Relaxed surfaces of MgCoGe2O6 (C2/c)

Miller indices refer to the conventional cell with roughly a = 9.7 Å, b = 9.1 Å, c = 5.2 Å, beta = 100.7°. A slab's termination, or an adsorbate's site, needn't be the most stable one. Unless it was free, the lattice is the bulk crystal's, which may come from another functional.

A (110) slab (4 Co, 8 Ge, 4 Mg and 24 O atoms), relaxed in r2SCAN:
40
Lattice="5.1564 0 0 0.8868 6.5094 0 0 0 27.0058" pbc="T T F"
O 4.111 2.203 7.165
Co 4.764 3.875 7.815
O 5.568 5.782 7.801
Ge 4.006 0.836 8.183
O 1.375 3.361 8.509
O 2.276 0.567 8.738
Mg 2.039 5.2 8.915
Ge 1.429 1.969 9.524
O 3.778 4.34 9.463
O 4.901 1.319 9.738
O 1.104 5.187 10.769
Ge 4.57 4.602 10.967
O 2.173 2.237 11.054
O 3.691 6.016 11.648
Mg 3.884 1.43 11.7
O 4.667 3.303 12.115
Ge 2.004 5.748 12.234
O 0.366 0.716 12.65
Co 1.317 2.523 12.875
O 2.108 4.416 13.353
O 3.085 1.687 13.653
Co 3.876 3.58 14.13
O 4.827 5.387 14.356
Ge 3.189 0.355 14.772
O 0.526 2.799 14.891
Mg 1.309 4.673 15.306
O 1.502 0.087 15.358
Ge 0.623 1.501 16.038
O 3.02 3.865 15.952
O 4.089 0.915 16.237
O 5.448 4.784 17.268
O 1.415 1.763 17.543
Ge 3.764 4.134 17.482
Mg 3.154 0.903 18.09
O 2.917 5.536 18.267
O 3.818 2.741 18.496
Ge 1.187 5.266 18.823
O 4.781 0.32 19.205
Co 0.429 2.228 19.191
O 1.082 3.9 19.841

A (110) slab with H added as an adsorbate (4 Co, 8 Ge, 1 H, 4 Mg and 24 O atoms, net moment 0.8 μB), relaxed in r2SCAN with the first 30 atoms held:
41
Lattice="5.1564 0 0 0.8868 6.5094 0 0 0 27.0058" pbc="T T F"
O 4.111 2.203 5.915
Co 4.764 3.875 6.565
O 5.568 5.782 6.551
Ge 4.006 0.836 6.933
O 1.375 3.361 7.259
O 2.276 0.567 7.488
Mg 2.039 5.2 7.665
O 3.778 4.34 8.213
Ge 1.429 1.969 8.274
O 4.901 1.319 8.488
O 1.104 5.187 9.519
Ge 4.57 4.602 9.717
O 2.173 2.237 9.804
O 3.691 6.016 10.398
Mg 3.884 1.43 10.45
O 4.667 3.303 10.865
Ge 2.004 5.748 10.984
O 0.366 0.716 11.4
Co 1.317 2.523 11.625
O 2.108 4.416 12.103
O 3.085 1.687 12.403
Co 3.876 3.58 12.88
O 4.827 5.387 13.106
Ge 3.189 0.355 13.522
O 0.526 2.799 13.641
O 1.502 0.087 14.108
Mg 1.309 4.673 14.056
O 3.02 3.865 14.702
Ge 0.623 1.501 14.788
O 4.089 0.915 14.987
O 5.48 4.733 16.015
Ge 3.768 4.15 16.221
O 1.349 1.752 16.325
Mg 3.12 1.007 16.838
O 2.942 5.6 16.983
O 3.706 2.88 17.407
Ge 1.215 5.367 17.466
O 4.65 0.266 18.003
Co 0.35 2.123 18.056
H 2.243 3.594 18.452
O 1.319 3.916 18.55

A (110) slab with H added as an adsorbate (4 Co, 8 Ge, 1 H, 4 Mg and 24 O atoms, net moment 1 μB), relaxed in r2SCAN with the first 30 atoms held:
41
Lattice="5.1564 0 0 0.8868 6.5094 0 0 0 27.0058" pbc="T T F"
O 4.111 2.203 5.915
Co 4.764 3.875 6.565
O 5.568 5.782 6.551
Ge 4.006 0.836 6.933
O 1.375 3.361 7.259
O 2.276 0.567 7.488
Mg 2.039 5.2 7.665
O 3.778 4.34 8.213
Ge 1.429 1.969 8.274
O 4.901 1.319 8.488
O 1.104 5.187 9.519
Ge 4.57 4.602 9.717
O 2.173 2.237 9.804
O 3.691 6.016 10.398
Mg 3.884 1.43 10.45
O 4.667 3.303 10.865
Ge 2.004 5.748 10.984
O 0.366 0.716 11.4
Co 1.317 2.523 11.625
O 2.108 4.416 12.103
O 3.085 1.687 12.403
Co 3.876 3.58 12.88
O 4.827 5.387 13.106
Ge 3.189 0.355 13.522
O 0.526 2.799 13.641
O 1.502 0.087 14.108
Mg 1.309 4.673 14.056
O 3.02 3.865 14.702
Ge 0.623 1.501 14.788
O 4.089 0.915 14.987
O 5.487 4.801 15.98
Ge 3.826 4.106 16.208
O 1.435 1.785 16.277
Mg 3.146 0.937 16.911
O 2.958 5.48 17.035
O 4.019 2.707 17.197
Ge 1.224 5.226 17.531
O 4.836 0.298 17.926
Co 0.571 2.098 18.008
O 1.088 3.823 18.529
H 1.736 1.552 18.763

A (110) slab with H added as an adsorbate (4 Co, 8 Ge, 1 H, 4 Mg and 24 O atoms, net moment 1 μB), relaxed in r2SCAN with the first 30 atoms held:
41
Lattice="5.1564 0 0 0.8868 6.5094 0 0 0 27.0058" pbc="T T F"
O 4.111 2.203 5.915
Co 4.764 3.875 6.565
O 5.568 5.782 6.551
Ge 4.006 0.836 6.933
O 1.375 3.361 7.259
O 2.276 0.567 7.488
Mg 2.039 5.2 7.665
O 3.778 4.34 8.213
Ge 1.429 1.969 8.274
O 4.901 1.319 8.488
O 1.104 5.187 9.519
Ge 4.57 4.602 9.717
O 2.173 2.237 9.804
O 3.691 6.016 10.398
Mg 3.884 1.43 10.45
O 4.667 3.303 10.865
Ge 2.004 5.748 10.984
O 0.366 0.716 11.4
Co 1.317 2.523 11.625
O 2.108 4.416 12.103
O 3.085 1.687 12.403
Co 3.876 3.58 12.88
O 4.827 5.387 13.106
Ge 3.189 0.355 13.522
O 0.526 2.799 13.641
O 1.502 0.087 14.108
Mg 1.309 4.673 14.056
O 3.02 3.865 14.702
Ge 0.623 1.501 14.788
O 4.089 0.915 14.987
O 5.458 4.874 15.964
Ge 3.822 4.114 16.206
O 1.398 1.676 16.325
Mg 3.188 0.949 16.831
O 2.952 5.485 17.043
O 4.029 2.718 17.194
Ge 1.277 5.026 17.554
Co 0.843 2.682 17.887
O 4.702 0.092 18.027
H 4.533 0.001 18.974
O 1.126 4.119 19.032

A (110) slab with H added as an adsorbate (4 Co, 8 Ge, 1 H, 4 Mg and 24 O atoms, net moment 0.7 μB), relaxed in r2SCAN with the first 30 atoms held:
41
Lattice="5.1564 0 0 0.8868 6.5094 0 0 0 27.0058" pbc="T T F"
O 4.111 2.203 5.915
Co 4.764 3.875 6.565
O 5.568 5.782 6.551
Ge 4.006 0.836 6.933
O 1.375 3.361 7.259
O 2.276 0.567 7.488
Mg 2.039 5.2 7.665
O 3.778 4.34 8.213
Ge 1.429 1.969 8.274
O 4.901 1.319 8.488
O 1.104 5.187 9.519
Ge 4.57 4.602 9.717
O 2.173 2.237 9.804
O 3.691 6.016 10.398
Mg 3.884 1.43 10.45
O 4.667 3.303 10.865
Ge 2.004 5.748 10.984
O 0.366 0.716 11.4
Co 1.317 2.523 11.625
O 2.108 4.416 12.103
O 3.085 1.687 12.403
Co 3.876 3.58 12.88
O 4.827 5.387 13.106
Ge 3.189 0.355 13.522
O 0.526 2.799 13.641
O 1.502 0.087 14.108
Mg 1.309 4.673 14.056
O 3.02 3.865 14.702
Ge 0.623 1.501 14.788
O 4.089 0.915 14.987
O 5.488 4.778 15.892
Ge 3.89 4.203 16.168
O 1.457 1.75 16.295
Mg 3.29 0.809 16.845
O 3.073 5.558 17.099
O 3.874 2.75 17.199
Co 0.474 2.334 17.797
O 4.942 0.45 18.02
Ge 1.68 5.501 18.285
O 1.004 3.886 18.53
H 2.386 5.792 19.612

A (110) slab (4 Co, 8 Ge, 4 Mg and 24 O atoms), relaxed in HSE06+D4 with the first 30 atoms held:
40
Lattice="5.1564 0 0 0.8868 6.5094 0 0 0 27.0058" pbc="T T F"
O 4.111 2.203 5.915
Co 4.764 3.875 6.565
O 5.568 5.782 6.551
Ge 4.006 0.836 6.933
O 1.375 3.361 7.259
O 2.276 0.567 7.488
Mg 2.039 5.2 7.665
O 3.778 4.34 8.213
Ge 1.429 1.969 8.274
O 4.901 1.319 8.488
O 1.104 5.187 9.519
Ge 4.57 4.602 9.717
O 2.173 2.237 9.804
O 3.691 6.016 10.398
Mg 3.884 1.43 10.45
O 4.667 3.303 10.865
Ge 2.004 5.748 10.984
O 0.366 0.716 11.4
Co 1.317 2.523 11.625
O 2.108 4.416 12.103
O 3.085 1.687 12.403
Co 3.876 3.58 12.88
O 4.827 5.387 13.106
Ge 3.189 0.355 13.522
O 0.526 2.799 13.641
O 1.502 0.087 14.108
Mg 1.309 4.673 14.056
O 3.02 3.865 14.702
Ge 0.623 1.501 14.788
O 4.089 0.915 14.987
O 5.441 4.787 16.01
Ge 3.761 4.143 16.22
O 1.412 1.759 16.285
Mg 3.152 0.911 16.819
O 2.911 5.54 16.995
O 3.809 2.751 17.224
Ge 1.186 5.278 17.55
O 4.773 0.322 17.93
Co 0.413 2.245 17.929
O 1.081 3.924 18.571

A (110) slab with H added as an adsorbate (4 Co, 8 Ge, 1 H, 4 Mg and 24 O atoms, net moment 1 μB), relaxed in HSE06+D4 with the first 30 atoms held:
41
Lattice="5.1564 0 0 0.8868 6.5094 0 0 0 27.0058" pbc="T T F"
O 4.111 2.203 5.915
Co 4.764 3.875 6.565
O 5.568 5.782 6.551
Ge 4.006 0.836 6.933
O 1.375 3.361 7.259
O 2.276 0.567 7.488
Mg 2.039 5.2 7.665
O 3.778 4.34 8.213
Ge 1.429 1.969 8.274
O 4.901 1.319 8.488
O 1.104 5.187 9.519
Ge 4.57 4.602 9.717
O 2.173 2.237 9.804
O 3.691 6.016 10.398
Mg 3.884 1.43 10.45
O 4.667 3.303 10.865
Ge 2.004 5.748 10.984
O 0.366 0.716 11.4
Co 1.317 2.523 11.625
O 2.108 4.416 12.103
O 3.085 1.687 12.403
Co 3.876 3.58 12.88
O 4.827 5.387 13.106
Ge 3.189 0.355 13.522
O 0.526 2.799 13.641
O 1.502 0.087 14.108
Mg 1.309 4.673 14.056
O 3.02 3.865 14.702
Ge 0.623 1.501 14.788
O 4.089 0.915 14.987
O 5.462 4.734 15.994
Ge 3.76 4.165 16.212
O 1.355 1.761 16.298
Mg 3.116 1.043 16.835
O 2.91 5.611 16.922
O 3.679 2.912 17.389
Ge 1.204 5.367 17.431
O 4.62 0.235 17.95
Co 0.334 2.132 18.104
H 2.255 3.613 18.389
O 1.352 3.97 18.531
